Relaxed structures from a DFT study of the reaction MoF* → Mo* + F* on Si-terminated tetragonal MoSi2(112) precovered with 12.1 F per nm²

They can include metastable forms and reference structures, such as a clean host or a free molecule. Learned potentials proposed many of the starting structures, and made any amorphous part.

A slab (F15Mo24Si60), relaxed in rev-vdW-DF2 with the first 48 atoms held:
99
Lattice="12.8556 0 0 -3.222 9.6417 0 0 0 25" pbc="T T F"
Si 3.178 3.18 6
Si 9.606 3.18 6
Si -0.039 6.394 6
Si 6.389 6.394 6
Si 3.172 9.608 6
Si 9.6 9.608 6
Si 5.609 2.397 6.673
Si 12.036 2.397 6.673
Si 2.392 5.611 6.673
Si 8.82 5.611 6.673
Si -0.825 8.825 6.673
Si 5.603 8.825 6.673
Mo 1.581 1.583 7.321
Mo 8.009 1.583 7.321
Mo 4.793 4.797 7.321
Mo 11.22 4.797 7.321
Mo 1.576 8.011 7.321
Mo 8.004 8.011 7.321
Si 3.982 0.769 7.968
Si 10.41 0.769 7.968
Si 0.765 3.983 7.968
Si 7.193 3.983 7.968
Si 3.977 7.197 7.968
Si 10.404 7.197 7.968
Si 3.196 3.199 8.641
Si 9.624 3.199 8.641
Si -0.02 6.413 8.641
Si 6.407 6.413 8.641
Si 3.191 9.627 8.641
Si 9.619 9.627 8.641
Mo 5.597 2.385 9.289
Mo 12.024 2.385 9.289
Mo 2.38 5.599 9.289
Mo 8.808 5.599 9.289
Mo -0.836 8.813 9.289
Mo 5.591 8.813 9.289
Si 1.57 1.571 9.937
Si 7.997 1.571 9.937
Si 4.781 4.785 9.937
Si 11.209 4.785 9.937
Si 1.564 7.999 9.937
Si 7.992 7.999 9.937
Si 4 0.787 10.609
Si 10.428 0.787 10.609
Si 0.784 4.001 10.609
Si 7.212 4.001 10.609
Si 3.995 7.215 10.609
Si 10.423 7.215 10.609
Mo -0.037 6.398 11.222
Mo 6.387 6.379 11.241
Mo 3.174 3.181 11.269
Mo 9.602 3.183 11.253
Mo 3.185 9.607 11.307
Mo 9.595 9.631 11.255
Si 2.38 5.578 11.828
Si -0.854 8.775 11.828
Si 5.576 2.37 11.957
Si 11.991 2.408 11.974
Si 8.771 5.58 12.028
Si 5.62 8.743 11.993
Si 8.006 1.583 12.445
Si 4.781 4.776 12.516
Si -1.592 4.861 12.524
Si 8.046 8.051 12.508
Si 1.544 1.639 12.634
Si 1.462 7.992 12.6
Mo 3.982 0.751 13.143
Mo -2.414 7.251 13.126
Mo 10.438 0.842 13.202
Mo 0.785 4.039 13.15
Mo 3.997 7.207 13.216
Mo 7.219 4.014 13.27
Si 3.099 3.333 13.828
Si 2.931 9.418 13.89
Si 2.037 6.071 14.195
Si -0.343 6.266 14.182
Si -1.112 9.212 14.214
Si 9.377 9.341 14.212
Si 9.047 2.593 14.29
Si 5.718 5.714 14.477
Si 11.707 1.909 14.963
Si 4.73 2.074 15.014
F 9.399 6.499 15
F 6.149 2.94 15.073
F -0.079 3.172 15.06
Si 8.626 5.038 15.071
Si 5.231 8.169 15.12
F 6.239 9.483 15.059
F 6.841 0.447 15.248
F 10.119 4.22 15.257
F 6.666 7.124 15.348
F 8.985 8.874 15.743
F 8.68 2.238 15.829
F -0.588 5.996 15.781
F 5.181 5.193 15.915
F 11.446 1.76 16.523
F 4.434 1.897 16.569
F 8.11 5.047 16.575
F 4.765 8.16 16.638
